Relaxed structures from a DFT study of an adlayer of NH2 on Ru(10-15)

They can include metastable forms and reference structures, such as a clean host or a free molecule. Learned potentials proposed many of the starting structures, and made any amorphous part.

A slab (H40N20Ru80), relaxed in rev-vdW-DF2 with the first 40 atoms held:
140
Lattice="12.5651 0 0 -1.1695 10.7792 0 0 0 22.5" pbc="T T F"
Ru 6.883 0.747 6
Ru 6.591 3.442 6
Ru 6.299 6.136 6
Ru 6.006 8.831 6
Ru 0.308 0.034 6.134
Ru 0.016 2.728 6.134
Ru -0.276 5.423 6.134
Ru -0.569 8.118 6.134
Ru 4.544 1.856 6.804
Ru 4.252 4.551 6.804
Ru 3.96 7.246 6.804
Ru 3.667 9.941 6.804
Ru 10.535 1.143 6.937
Ru 10.242 3.838 6.937
Ru 9.95 6.533 6.937
Ru 9.657 9.227 6.937
Ru 2.498 0.271 7.607
Ru 2.205 2.966 7.607
Ru 1.913 5.661 7.607
Ru 1.621 8.355 7.607
Ru 8.196 2.252 7.741
Ru 7.903 4.947 7.741
Ru 7.611 7.642 7.741
Ru 7.318 10.337 7.741
Ru 0.159 1.381 8.411
Ru -0.134 4.075 8.411
Ru -0.426 6.77 8.411
Ru -0.718 9.465 8.411
Ru 6.149 0.667 8.544
Ru 5.857 3.362 8.544
Ru 5.564 6.057 8.544
Ru 5.272 8.752 8.544
Ru 10.385 2.49 9.214
Ru 10.092 5.185 9.214
Ru 9.8 7.88 9.214
Ru 9.508 10.574 9.214
Ru 3.81 1.777 9.348
Ru 3.518 4.471 9.348
Ru 3.225 7.166 9.348
Ru 2.933 9.861 9.348
Ru 8.325 0.903 10.046
Ru 7.73 6.28 10.033
Ru 7.442 8.99 10.041
Ru 1.743 0.199 10.091
Ru 1.448 2.897 10.105
Ru 8.03 3.589 10.052
Ru 1.168 5.592 10.112
Ru 0.885 8.277 10.11
Ru 5.985 2.014 10.821
Ru 5.689 4.716 10.837
Ru 5.412 7.403 10.843
Ru 5.121 10.096 10.824
Ru 11.376 6.661 10.947
Ru 11.105 9.401 10.949
Ru 11.983 1.29 11.011
Ru 11.693 3.985 10.988
Ru 3.925 0.441 11.492
Ru 3.624 3.124 11.499
Ru 3.339 5.872 11.541
Ru 3.07 8.47 11.543
Ru 9.374 5.087 11.644
Ru 9.05 7.799 11.636
Ru 9.685 2.401 11.653
Ru 8.807 10.487 11.656
Ru 1.699 1.558 12.27
Ru 1.393 4.289 12.312
Ru 0.933 6.993 12.344
Ru 0.844 9.655 12.276
Ru 7.652 0.83 12.652
Ru 7.342 3.509 12.658
Ru 7.075 6.213 12.672
Ru 6.799 8.91 12.665
Ru 11.259 8.041 13.139
Ru 11.989 2.655 13.326
Ru 11.585 5.231 13.338
Ru 5.041 1.905 13.368
Ru 4.785 4.632 13.392
Ru 4.289 10.002 13.364
Ru 11.127 10.663 13.356
Ru 4.599 7.315 13.536
N 2.974 1.715 13.922
H 9.623 3.585 13.896
N 2.258 9.708 13.885
H 10.052 1.13 13.988
N 2.68 4.557 13.972
H 9.372 6.453 14.023
N 7.716 4.889 14.126
N 7.461 7.62 14.13
N 7.179 10.342 14.106
N 7.844 2.199 14.181
N 11.021 1.151 14.314
N 10.554 3.764 14.281
H 2.577 5.512 14.33
N 10.354 6.563 14.265
N 0.331 7.703 14.302
H 9.171 9.161 14.29
H 2.695 2.578 14.38
H 2.418 8.774 14.351
N 10.177 9.225 14.429
H 8.141 10.476 14.43
H 8.678 4.95 14.475
H 2.022 6.968 14.471
H 8.417 7.717 14.481
H 2.661 0.988 14.583
H 8.762 2.273 14.632
H 1.932 10.332 14.633
H 0.804 8.5 14.719
H 2.336 3.969 14.756
N 2.945 7.269 14.795
N 5.376 0.584 14.899
H 7.152 2.132 14.935
N 5.028 3.266 14.907
H 7.116 4.749 14.948
H 6.845 7.559 14.949
N 4.883 8.795 14.944
H 6.588 10.356 14.946
N 5.143 5.937 14.961
H 0.223 6.873 14.974
N 0.491 2.738 15.144
N -0.321 10.706 15.193
H 11.084 1.199 15.342
H 0.962 1.831 15.269
H 10.577 3.752 15.312
N -0.12 5.372 15.259
H 10.491 6.663 15.28
H 0.513 4.561 15.373
H 6.07 5.973 15.401
H 5.783 8.96 15.408
H 10.418 9.203 15.429
H 4.564 0.463 15.52
H 6.198 0.668 15.512
H 4.211 3.18 15.527
H 5.847 3.37 15.523
H -0.097 9.738 15.457
H 4.457 5.827 15.717
H 4.153 8.731 15.665
H 3.083 6.938 15.758
H 0.205 0.221 15.945
H -0.185 2.782 15.924
H 11.724 5.252 15.985

A slab (H44N22Ru80), relaxed in rev-vdW-DF2 with the first 40 atoms held:
146
Lattice="12.5651 0 0 -1.1695 10.7792 0 0 0 22.5" pbc="T T F"
Ru 6.883 0.747 6
Ru 6.591 3.442 6
Ru 6.299 6.136 6
Ru 6.006 8.831 6
Ru 0.308 0.034 6.134
Ru 0.016 2.728 6.134
Ru -0.276 5.423 6.134
Ru -0.569 8.118 6.134
Ru 4.544 1.856 6.804
Ru 4.252 4.551 6.804
Ru 3.96 7.246 6.804
Ru 3.667 9.941 6.804
Ru 10.535 1.143 6.937
Ru 10.242 3.838 6.937
Ru 9.95 6.533 6.937
Ru 9.657 9.227 6.937
Ru 2.498 0.271 7.607
Ru 2.205 2.966 7.607
Ru 1.913 5.661 7.607
Ru 1.621 8.355 7.607
Ru 8.196 2.252 7.741
Ru 7.903 4.947 7.741
Ru 7.611 7.642 7.741
Ru 7.318 10.337 7.741
Ru 0.159 1.381 8.411
Ru -0.134 4.075 8.411
Ru -0.426 6.77 8.411
Ru -0.718 9.465 8.411
Ru 6.149 0.667 8.544
Ru 5.857 3.362 8.544
Ru 5.564 6.057 8.544
Ru 5.272 8.752 8.544
Ru 10.385 2.49 9.214
Ru 10.092 5.185 9.214
Ru 9.8 7.88 9.214
Ru 9.508 10.574 9.214
Ru 3.81 1.777 9.348
Ru 3.518 4.471 9.348
Ru 3.225 7.166 9.348
Ru 2.933 9.861 9.348
Ru 8.325 0.909 10.034
Ru 8.024 3.599 10.034
Ru 7.728 6.298 10.03
Ru 7.444 8.981 10.035
Ru 1.744 0.163 10.112
Ru 1.447 2.869 10.104
Ru 1.175 5.565 10.121
Ru 0.873 8.274 10.153
Ru 5.986 2.01 10.806
Ru 5.689 4.712 10.813
Ru 5.405 7.405 10.836
Ru 5.135 10.097 10.805
Ru 11.991 1.292 11.011
Ru 11.696 4.02 11.018
Ru 11.346 6.696 10.974
Ru 11.099 9.386 11.002
Ru 3.931 0.412 11.504
Ru 3.627 3.116 11.492
Ru 3.352 5.858 11.53
Ru 3.073 8.45 11.545
Ru 9.684 2.407 11.617
Ru 9.364 5.116 11.608
Ru 9.106 7.806 11.625
Ru 8.794 10.508 11.628
Ru 1.695 1.517 12.291
Ru 1.431 4.208 12.295
Ru 0.906 6.824 12.342
Ru 0.923 9.591 12.438
Ru 7.669 0.866 12.631
Ru 7.308 3.523 12.635
Ru 7.034 6.225 12.668
Ru 6.797 8.931 12.662
Ru 11.972 2.699 13.292
Ru 4.386 10.035 13.337
Ru 12.128 0.036 13.366
Ru 5.07 1.93 13.352
H 9.483 3.633 13.437
Ru 4.848 4.627 13.366
H 9.124 6.388 13.537
Ru 4.61 7.355 13.523
Ru 11.483 5.369 13.624
Ru 11.152 8.051 13.701
H 8.922 9.25 13.785
H 9.921 1.276 13.928
N 2.994 1.735 13.942
N 2.451 9.796 13.874
N 10.36 3.767 13.978
N 2.816 4.53 13.955
N 7.629 4.882 14.132
N 7.405 7.632 14.133
N 7.133 10.387 14.106
N 7.861 2.239 14.155
H 2.733 5.526 14.157
N 9.943 6.533 14.156
N 0.338 8.87 14.197
N 10.879 1.299 14.286
H 2.774 2.671 14.263
N 9.813 9.402 14.271
N 0.644 6.119 14.357
H 2.547 8.864 14.385
H 8.579 4.914 14.507
H 2.123 6.892 14.504
H 8.358 7.719 14.491
H 8.076 10.552 14.463
H 8.766 2.408 14.603
H 0.998 8.226 14.637
H 2.12 10.457 14.582
H 2.793 1.114 14.739
H 1.025 5.255 14.768
N 2.96 7.397 14.805
N 5.475 0.618 14.879
H 7.176 2.153 14.911
N 5.101 3.278 14.903
H 2.598 4.097 14.874
H 7.006 4.739 14.932
N 5.105 5.947 14.942
H 6.779 7.563 14.94
N 4.938 8.82 14.94
H 0.133 9.688 14.866
H 6.511 10.411 14.921
H 10.242 3.808 15.014
H 0.321 6.715 15.143
H 1.283 2.518 15.181
N 0.419 3.061 15.153
H 9.722 6.376 15.152
N 0.427 0.092 15.324
H 10.92 1.335 15.315
H 9.693 9.492 15.293
H 6.011 5.995 15.424
H 5.845 8.967 15.395
H 4.686 0.462 15.523
H 6.299 0.738 15.486
H 0.732 1.043 15.528
H 4.291 3.203 15.536
H 5.926 3.354 15.515
H 4.391 5.819 15.67
H 4.219 8.807 15.672
N 11.295 5.107 15.777
H 3.162 7.126 15.775
N 11.389 7.894 15.839
H -0.152 2.685 15.925
H -0.443 4.536 16.003
H 11.116 10.67 16.045
H 11.482 6.035 16.188
H -0.812 8.781 16.202
H 10.46 7.801 16.278

A slab (H44N22Ru80), relaxed in rev-vdW-DF2 with the first 40 atoms held:
146
Lattice="12.5651 0 0 -1.1695 10.7792 0 0 0 22.5" pbc="T T F"
Ru 6.883 0.747 6
Ru 6.591 3.442 6
Ru 6.299 6.136 6
Ru 6.006 8.831 6
Ru 0.308 0.034 6.134
Ru 0.016 2.728 6.134
Ru -0.276 5.423 6.134
Ru -0.569 8.118 6.134
Ru 4.544 1.856 6.804
Ru 4.252 4.551 6.804
Ru 3.96 7.246 6.804
Ru 3.667 9.941 6.804
Ru 10.535 1.143 6.937
Ru 10.242 3.838 6.937
Ru 9.95 6.533 6.937
Ru 9.657 9.227 6.937
Ru 2.498 0.271 7.607
Ru 2.205 2.966 7.607
Ru 1.913 5.661 7.607
Ru 1.621 8.355 7.607
Ru 8.196 2.252 7.741
Ru 7.903 4.947 7.741
Ru 7.611 7.642 7.741
Ru 7.318 10.337 7.741
Ru 0.159 1.381 8.411
Ru -0.134 4.075 8.411
Ru -0.426 6.77 8.411
Ru -0.718 9.465 8.411
Ru 6.149 0.667 8.544
Ru 5.857 3.362 8.544
Ru 5.564 6.057 8.544
Ru 5.272 8.752 8.544
Ru 10.385 2.49 9.214
Ru 10.092 5.185 9.214
Ru 9.8 7.88 9.214
Ru 9.508 10.574 9.214
Ru 3.81 1.777 9.348
Ru 3.518 4.471 9.348
Ru 3.225 7.166 9.348
Ru 2.933 9.861 9.348
Ru 8.334 0.905 10.034
Ru 8.032 3.596 10.041
Ru 7.73 6.295 10.033
Ru 7.437 8.981 10.021
Ru 1.742 0.157 10.119
Ru 1.448 2.859 10.105
Ru 1.182 5.568 10.116
Ru 0.866 8.266 10.141
Ru 5.983 2.015 10.795
Ru 5.685 4.707 10.812
Ru 5.413 7.405 10.831
Ru 5.12 10.088 10.793
Ru 11.993 1.289 11.022
Ru 11.696 4.052 10.991
Ru 11.334 6.701 10.986
Ru 11.091 9.4 11.01
Ru 3.935 0.425 11.501
Ru 3.633 3.108 11.491
Ru 3.359 5.862 11.532
Ru 3.063 8.443 11.548
Ru 9.702 2.394 11.64
Ru 9.364 5.114 11.613
Ru 9.098 7.811 11.622
Ru 8.793 10.521 11.641
Ru 1.669 1.495 12.318
Ru 1.44 4.207 12.286
Ru 0.882 6.814 12.349
Ru 0.945 9.58 12.401
Ru 7.622 0.853 12.581
Ru 7.326 3.51 12.634
Ru 6.805 8.929 12.639
Ru 7.034 6.212 12.673
Ru 12.077 2.78 13.216
Ru 5.094 1.927 13.346
Ru 4.377 10.021 13.336
Ru 4.855 4.623 13.366
Ru 11.91 0.319 13.533
H 9.508 3.562 13.498
Ru 4.612 7.353 13.521
Ru 11.454 5.355 13.622
H 9.073 6.347 13.569
Ru 11.098 8.01 13.639
N 3.024 1.734 13.942
N 2.435 9.781 13.878
N 10.404 3.652 14.004
N 2.822 4.537 13.958
H 8.896 9.338 13.963
N 7.172 10.409 14.029
N 7.942 2.188 14.086
N 7.628 4.855 14.141
N 7.412 7.642 14.118
N 0.253 8.919 14.117
H 2.823 2.683 14.237
H 2.735 5.535 14.16
N 9.901 6.503 14.165
H 9.237 0.093 14.329
N 0.616 6.128 14.346
N 9.85 9.421 14.318
H 8.908 2.062 14.441
H 2.525 8.85 14.393
H 8.578 4.863 14.519
H 2.099 6.925 14.486
H 8.37 7.737 14.458
H 0.896 8.304 14.622
H 2.09 10.445 14.577
H 2.876 1.145 14.775
H 1.013 5.274 14.763
N 2.956 7.39 14.797
H 0.009 9.772 14.776
N 5.495 0.613 14.867
H 7.318 2.125 14.897
N 5.129 3.27 14.899
H 2.6 4.104 14.877
H 7.003 4.713 14.939
N 5.111 5.947 14.939
H 6.796 7.587 14.934
N 4.944 8.82 14.934
H 6.584 10.392 14.871
N 10.507 1.027 14.991
H 10.271 3.737 15.032
H 1.334 2.562 15.11
N 0.457 3.082 15.105
H 0.285 6.737 15.123
H 9.703 6.357 15.167
N 0.481 0.142 15.321
H 10.777 1.954 15.322
H 9.824 9.433 15.348
H 6.019 5.999 15.415
H 5.851 8.994 15.383
H 4.716 0.463 15.524
H 6.335 0.726 15.451
H 0.995 1.008 15.472
H 4.327 3.189 15.541
H 5.963 3.325 15.499
H 4.399 5.819 15.669
H 4.228 8.802 15.669
H 10.602 0.437 15.832
H -0.102 2.621 15.837
N 11.285 5.087 15.771
H 3.14 7.1 15.766
N 11.425 7.868 15.792
H -0.46 4.494 15.972
H 12.439 0.061 16.146
H -0.822 8.779 16.137
H 11.511 6.001 16.191
H 10.521 7.718 16.266

A slab (H44N22Ru80), relaxed in rev-vdW-DF2 with the first 40 atoms held:
146
Lattice="12.5651 0 0 -1.1695 10.7792 0 0 0 22.5" pbc="T T F"
Ru 6.883 0.747 6
Ru 6.591 3.442 6
Ru 6.299 6.136 6
Ru 6.006 8.831 6
Ru 0.308 0.034 6.134
Ru 0.016 2.728 6.134
Ru -0.276 5.423 6.134
Ru -0.569 8.118 6.134
Ru 4.544 1.856 6.804
Ru 4.252 4.551 6.804
Ru 3.96 7.246 6.804
Ru 3.667 9.941 6.804
Ru 10.535 1.143 6.937
Ru 10.242 3.838 6.937
Ru 9.95 6.533 6.937
Ru 9.657 9.227 6.937
Ru 2.498 0.271 7.607
Ru 2.205 2.966 7.607
Ru 1.913 5.661 7.607
Ru 1.621 8.355 7.607
Ru 8.196 2.252 7.741
Ru 7.903 4.947 7.741
Ru 7.611 7.642 7.741
Ru 7.318 10.337 7.741
Ru 0.159 1.381 8.411
Ru -0.134 4.075 8.411
Ru -0.426 6.77 8.411
Ru -0.718 9.465 8.411
Ru 6.149 0.667 8.544
Ru 5.857 3.362 8.544
Ru 5.564 6.057 8.544
Ru 5.272 8.752 8.544
Ru 10.385 2.49 9.214
Ru 10.092 5.185 9.214
Ru 9.8 7.88 9.214
Ru 9.508 10.574 9.214
Ru 3.81 1.777 9.348
Ru 3.518 4.471 9.348
Ru 3.225 7.166 9.348
Ru 2.933 9.861 9.348
Ru 8.35 0.917 9.966
Ru 8.034 3.599 10.014
Ru 7.727 6.301 10.024
Ru 7.445 8.978 10.023
Ru 1.748 0.162 10.107
Ru 1.456 2.874 10.101
Ru 1.174 5.565 10.118
Ru 0.873 8.274 10.149
Ru 5.976 2.017 10.832
Ru 5.694 4.704 10.833
Ru 5.401 7.409 10.836
Ru 5.101 10.077 10.792
Ru 11.984 1.294 11.01
Ru 11.683 4.021 11.016
Ru 11.335 6.703 10.97
Ru 11.1 9.381 11.003
Ru 3.932 0.44 11.531
Ru 3.65 3.09 11.519
Ru 3.349 5.859 11.538
Ru 3.072 8.448 11.548
Ru 9.657 2.401 11.629
Ru 9.346 5.098 11.614
Ru 9.102 7.81 11.623
Ru 8.773 10.526 11.615
Ru 1.682 1.517 12.269
Ru 1.41 4.214 12.281
Ru 0.879 6.822 12.339
Ru 7.605 0.739 12.378
Ru 0.917 9.588 12.423
Ru 7.322 3.611 12.59
Ru 7.03 6.255 12.667
Ru 6.774 8.97 12.682
Ru 11.949 2.707 13.295
Ru 12.091 0.054 13.37
Ru 4.8 4.656 13.422
Ru 4.377 10.038 13.38
H 9.418 3.491 13.541
Ru 4.618 7.364 13.54
Ru 5.142 1.964 13.611
Ru 11.438 5.347 13.633
H 9.114 6.413 13.559
Ru 11.122 8.064 13.694
H 8.892 9.283 13.793
N 3.009 1.734 13.882
N 2.745 4.551 13.928
N 2.426 9.794 13.871
H 9.885 1.389 14.02
N 10.313 3.734 14.012
N 7.667 4.922 14.12
H 2.672 5.544 14.15
N 7.403 7.669 14.136
N 7.137 10.522 14.102
N 7.118 2.381 14.223
H 2.76 2.665 14.196
N 9.932 6.547 14.175
N 0.31 8.885 14.178
N 10.862 1.323 14.32
N 0.596 6.141 14.346
N 9.788 9.415 14.274
H 7.745 1.599 14.441
H 2.528 8.86 14.376
H 8.616 4.953 14.498
H 2.104 6.923 14.472
H 8.36 7.755 14.483
H 8.087 10.618 14.463
H 0.961 8.238 14.626
H 2.071 10.435 14.589
H 2.782 1.107 14.666
H 2.455 4.098 14.818
H 0.987 5.287 14.766
N 2.951 7.398 14.796
H 0.11 9.707 14.844
H 7.03 4.784 14.91
H 6.511 10.465 14.911
N 5.382 0.546 15.022
H 10.225 3.735 15.049
N 5.117 5.982 14.977
H 6.791 7.585 14.952
N 4.947 8.812 14.961
H 7.132 2.969 15.071
N 0.448 3.073 15.135
N 4.857 3.347 15.05
H 0.271 6.742 15.128
H 1.278 2.477 15.152
H 9.709 6.41 15.172
N 0.41 0.102 15.325
H 10.944 1.378 15.346
H 9.672 9.504 15.296
H 6.033 6.034 15.439
H 5.858 8.972 15.405
H 4.575 0.328 15.624
H 0.689 1.054 15.557
H 3.975 3.302 15.579
H 6.179 0.7 15.654
H 4.418 5.882 15.723
H 4.235 8.786 15.701
H 5.599 3.444 15.758
N 11.283 5.098 15.787
H 3.119 7.107 15.769
N 11.38 7.905 15.837
H -0.126 2.737 15.923
H -0.439 4.556 16.018
H 11.109 10.639 16.043
H 11.458 6.034 16.185
H -0.804 8.784 16.2
H 10.456 7.824 16.286

A slab (H44N22Ru80), relaxed in rev-vdW-DF2 with the first 40 atoms held:
146
Lattice="12.5651 0 0 -1.1695 10.7792 0 0 0 22.5" pbc="T T F"
Ru 6.883 0.747 6
Ru 6.591 3.442 6
Ru 6.299 6.136 6
Ru 6.006 8.831 6
Ru 0.308 0.034 6.134
Ru 0.016 2.728 6.134
Ru -0.276 5.423 6.134
Ru -0.569 8.118 6.134
Ru 4.544 1.856 6.804
Ru 4.252 4.551 6.804
Ru 3.96 7.246 6.804
Ru 3.667 9.941 6.804
Ru 10.535 1.143 6.937
Ru 10.242 3.838 6.937
Ru 9.95 6.533 6.937
Ru 9.657 9.227 6.937
Ru 2.498 0.271 7.607
Ru 2.205 2.966 7.607
Ru 1.913 5.661 7.607
Ru 1.621 8.355 7.607
Ru 8.196 2.252 7.741
Ru 7.903 4.947 7.741
Ru 7.611 7.642 7.741
Ru 7.318 10.337 7.741
Ru 0.159 1.381 8.411
Ru -0.134 4.075 8.411
Ru -0.426 6.77 8.411
Ru -0.718 9.465 8.411
Ru 6.149 0.667 8.544
Ru 5.857 3.362 8.544
Ru 5.564 6.057 8.544
Ru 5.272 8.752 8.544
Ru 10.385 2.49 9.214
Ru 10.092 5.185 9.214
Ru 9.8 7.88 9.214
Ru 9.508 10.574 9.214
Ru 3.81 1.777 9.348
Ru 3.518 4.471 9.348
Ru 3.225 7.166 9.348
Ru 2.933 9.861 9.348
Ru 8.3 0.926 9.987
Ru 8.007 3.584 9.999
Ru 7.716 6.316 9.987
Ru 7.422 8.973 9.999
Ru 1.718 0.15 10.131
Ru 1.134 5.54 10.131
Ru 1.435 2.881 10.166
Ru 0.85 8.27 10.166
Ru 6.002 2.018 10.829
Ru 5.696 4.711 10.806
Ru 5.417 7.407 10.829
Ru 5.111 10.101 10.806
Ru 11.669 3.974 11.005
Ru 11.085 9.363 11.005
Ru 11.992 1.293 11.106
Ru 11.407 6.682 11.106
Ru 3.916 0.39 11.504
Ru 3.649 3.145 11.496
Ru 9.304 5.122 11.535
Ru 3.331 5.779 11.504
Ru 3.064 8.534 11.496
Ru 8.719 10.511 11.535
Ru 9.638 2.432 11.627
Ru 9.054 7.821 11.627
Ru 1.729 1.494 12.321
Ru 1.144 6.883 12.321
Ru 7.651 0.89 12.642
Ru 7.364 3.484 12.644
Ru 1.442 4.129 12.642
Ru 7.066 6.28 12.642
Ru 6.779 8.874 12.644
Ru 0.857 9.519 12.642
Ru 4.893 4.665 13.35
Ru 4.309 10.055 13.35
Ru 5.208 1.946 13.351
N 9.952 5.32 13.39
Ru 4.623 7.335 13.351
N 9.367 10.71 13.39
Ru 11.813 2.86 13.46
Ru 11.228 8.249 13.459
H 9.946 0.689 13.737
H 9.671 4.395 13.727
H 9.362 6.079 13.737
H 9.086 9.785 13.727
Ru 12.423 0.261 13.884
N 3.187 1.851 13.917
H 2.967 2.838 13.915
Ru 11.839 5.651 13.885
N 2.602 7.241 13.917
H 2.382 8.228 13.915
N 2.97 4.629 14.014
N 2.386 10.019 14.014
H 3.29 0.21 14.149
N 8.215 2.274 14.09
H 2.705 5.599 14.149
N 7.63 7.664 14.09
H 9.219 2.449 14.249
N 7.466 4.902 14.162
H 8.634 7.838 14.249
N 6.881 10.291 14.162
N 0.929 3.231 14.451
N 0.344 8.621 14.451
H 8.363 4.988 14.655
H 7.778 10.377 14.655
N 5.568 0.664 14.912
H 2.928 1.559 14.883
H 1.334 2.371 14.876
N 5.226 3.302 14.886
H 2.88 4.168 14.934
H 6.759 4.832 14.893
N 4.984 6.053 14.912
H 2.342 6.947 14.882
H 0.749 7.761 14.876
N 4.641 8.691 14.886
H 2.295 9.558 14.934
H 6.174 10.222 14.893
H 7.723 2.232 14.995
H 7.138 7.621 14.995
N 11.427 1.538 15.073
N 11.216 4.113 15.079
N 10.843 6.928 15.074
N 10.631 9.502 15.079
H 0.841 3.965 15.162
H 0.256 9.355 15.162
H 10.485 1.251 15.376
H 10.239 4.164 15.402
H 9.901 6.641 15.376
H 9.654 9.554 15.401
H 6.416 0.844 15.467
H 4.439 3.165 15.538
H 6.075 3.321 15.467
H 5.831 6.234 15.467
H 3.854 8.554 15.539
H 5.49 8.711 15.467
N 1.286 0.641 15.556
H 4.791 0.592 15.583
N 0.702 6.03 15.556
H 4.206 5.981 15.583
H 2.093 0.034 15.744
H 1.508 5.422 15.746
H 11.928 1.845 15.915
H 11.775 3.927 15.923
H 11.343 7.235 15.916
H 11.19 9.317 15.923
H 0.72 0.54 16.408
H 0.136 5.932 16.409

A slab (H48N24Ru80), relaxed in rev-vdW-DF2 with the first 40 atoms held:
152
Lattice="12.5651 0 0 -1.1695 10.7792 0 0 0 22.5" pbc="T T F"
Ru 6.883 0.747 6
Ru 6.591 3.442 6
Ru 6.299 6.136 6
Ru 6.006 8.831 6
Ru 0.308 0.034 6.134
Ru 0.016 2.728 6.134
Ru -0.276 5.423 6.134
Ru -0.569 8.118 6.134
Ru 4.544 1.856 6.804
Ru 4.252 4.551 6.804
Ru 3.96 7.246 6.804
Ru 3.667 9.941 6.804
Ru 10.535 1.143 6.937
Ru 10.242 3.838 6.937
Ru 9.95 6.533 6.937
Ru 9.657 9.227 6.937
Ru 2.498 0.271 7.607
Ru 2.205 2.966 7.607
Ru 1.913 5.661 7.607
Ru 1.621 8.355 7.607
Ru 8.196 2.252 7.741
Ru 7.903 4.947 7.741
Ru 7.611 7.642 7.741
Ru 7.318 10.337 7.741
Ru 0.159 1.381 8.411
Ru -0.134 4.075 8.411
Ru -0.426 6.77 8.411
Ru -0.718 9.465 8.411
Ru 6.149 0.667 8.544
Ru 5.857 3.362 8.544
Ru 5.564 6.057 8.544
Ru 5.272 8.752 8.544
Ru 10.385 2.49 9.214
Ru 10.092 5.185 9.214
Ru 9.8 7.88 9.214
Ru 9.508 10.574 9.214
Ru 3.81 1.777 9.348
Ru 3.518 4.471 9.348
Ru 3.225 7.166 9.348
Ru 2.933 9.861 9.348
Ru 8.318 0.897 9.993
Ru 8.026 3.589 9.992
Ru 7.735 6.284 9.989
Ru 7.444 8.979 9.988
Ru 1.789 0.179 10.102
Ru 1.49 2.874 10.096
Ru 1.2 5.57 10.097
Ru 0.914 8.265 10.102
Ru 5.983 1.991 10.821
Ru 5.692 4.686 10.826
Ru 5.397 7.379 10.824
Ru 5.105 10.077 10.819
Ru 11.924 1.296 10.953
Ru 11.63 3.989 10.952
Ru 11.34 6.683 10.952
Ru 11.05 9.379 10.952
Ru 3.965 0.365 11.717
Ru 9.577 2.409 11.697
Ru 3.663 3.07 11.657
Ru 9.294 5.101 11.687
Ru 3.376 5.764 11.673
Ru 9.004 7.796 11.681
Ru 3.094 8.454 11.726
Ru 8.7 10.495 11.693
Ru 1.46 1.474 12.293
Ru 1.164 4.17 12.287
Ru 0.875 6.864 12.286
Ru 0.587 9.557 12.29
Ru 6.744 8.847 12.637
Ru 7.593 0.774 12.658
Ru 7.289 3.463 12.671
Ru 7.023 6.153 12.654
Ru 11.899 2.668 13.203
Ru 11.606 5.362 13.204
Ru 11.315 8.057 13.204
Ru 11.023 10.753 13.201
N 8.545 8.449 13.548
N 9.396 0.366 13.562
Ru 5.375 1.897 13.604
N 3.461 2.523 13.605
N 9.092 3.051 13.563
N 3.184 5.205 13.626
N 8.823 5.746 13.552
Ru 4.532 9.968 13.62
Ru 5.101 4.591 13.66
Ru 4.834 7.273 13.673
N 2.923 7.901 13.709
N 2.628 10.606 13.714
H 9.958 1.148 13.921
H 2.867 1.733 13.889
H 9.655 3.832 13.922
H 2.528 4.461 13.911
H 9.38 6.533 13.905
H 2.211 7.19 13.948
H 9.095 9.239 13.905
H 1.948 9.863 13.935
N 1.172 0.791 14.334
H 9.075 2.38 14.335
N 0.885 3.487 14.347
H 8.816 5.083 14.33
H 3.071 5.937 14.329
N 0.597 6.187 14.348
H 8.541 7.783 14.324
N 0.3 8.882 14.338
H 8.217 10.472 14.332
H 3.365 3.201 14.372
H 2.847 8.623 14.436
H 3.765 0.514 14.507
N 6.258 9.406 14.534
N 7.054 1.312 14.597
N 6.802 4.017 14.606
N 6.568 6.722 14.564
H 1.827 0.159 14.793
H 1.517 2.827 14.803
H 1.195 5.498 14.805
H 0.909 8.212 14.807
H 7.651 2.013 15.045
H 7.118 7.466 15.004
H 6.753 10.186 14.973
H 0.764 1.375 15.065
N 11.053 2.312 15.109
H 0.455 4.043 15.088
H 7.417 4.705 15.053
N 10.763 5.008 15.114
H 0.16 6.743 15.085
N 10.478 7.704 15.118
H -0.115 9.468 15.064
N 10.183 10.397 15.112
H 6.749 0.618 15.308
H 6.585 3.293 15.296
H 6.395 6.005 15.269
H 6.033 8.735 15.276
H 10.941 0.526 15.39
H 10.648 3.221 15.391
H 10.367 5.924 15.394
H 10.076 8.619 15.393
N 4.601 1.735 15.578
N 4.403 4.441 15.666
N 4.231 10.056 15.708
H 11.782 2.142 15.817
H 11.49 4.835 15.824
N 4.435 7.356 15.765
H 11.208 7.543 15.828
H 10.916 10.243 15.819
H 4.284 2.668 15.887
H 3.795 5.209 15.956
H 3.443 7.332 16.037
H 3.294 10.357 15.992
H 4.404 9.109 16.088
H 5.283 1.376 16.251
H 4.892 6.629 16.318
H 5.148 4.404 16.373
